Computed properties of RbInClI (P4mm)

This crystal was built from CsTlClI (P4mm; itself a randomly generated crystal) by replacing Cs by Rb, then replacing Tl by In.

We optimised the atoms and lattice with plane-wave PBE in VASP, keeping the symmetry. We then ran the hybrid HSE06@PBE (GPAW) on the result. For comparison we relaxed it with the machine-learned potential PET-OMat-S and PBEsol (GPAW).

Spin-orbit coupling is left out of the properties listed below, though the crystal holds I. The formation energy's elemental references include the I2 molecule.

The crystal is tetragonal (P4mm). Its primitive cell in POSCAR format:
RbInClI
1.0
4.8769 0 0
0 4.8769 0
0 0 7.3622
Cl I Rb In
1 1 1 1
Direct
0 0 0.0478
0.5 0.5 0.4859
0.5 0.5 0.99
0 0 0.4431

Rb has 4 Cl at 3.47 and 2 I at 3.65 to 3.71 Å; In has 1 Cl at 2.91 and 4 I at 3.46 Å.

At 0 K, PBE finds a vibration that is very soft or unstable, though local-orbital PBE in the program SIESTA finds no imaginary vibration at the zone centre.

Band gap (eV): PBE gives 1.79, HSE06@PBE gives 2.26, PBEsol gives 1.32
Formation energy (eV/atom): PBE gives −1.248, PET-OMat-S gives −1.312, PBEsol gives −1.235
Volume per atom (Å³): PBE gives 43.78, PET-OMat-S gives 43.82, PBEsol gives 39.80
Bulk modulus (GPa): PBE gives 10, PET-OMat-S gives 10
Harmonic-mean electron mass (m_e): PBE gives 0.325, PBEsol gives 0.247
Harmonic-mean hole mass (m_e): PBE gives 0.32, PBEsol gives 0.22
Mean electronic permittivity: PBE gives 4.14

In PBE the gap is direct; the valence edge is mainly In s and I p; the conduction edge is mainly In p.

Computing times, on virtual CPUs of a shared server
Method | k-points | One run
PBE (VASP) | 6×6×4 | not given
HSE06@PBE (GPAW) | 3×3×2 | 35 s on 2 CPUs
PET-OMat-S | n/a | under 1 s on 1 CPU
One run is the wall time to compute the 4-atom cell from scratch, at fixed geometry with those k-points, plus any analysis of its bands, orbitals and charges, which differs between methods.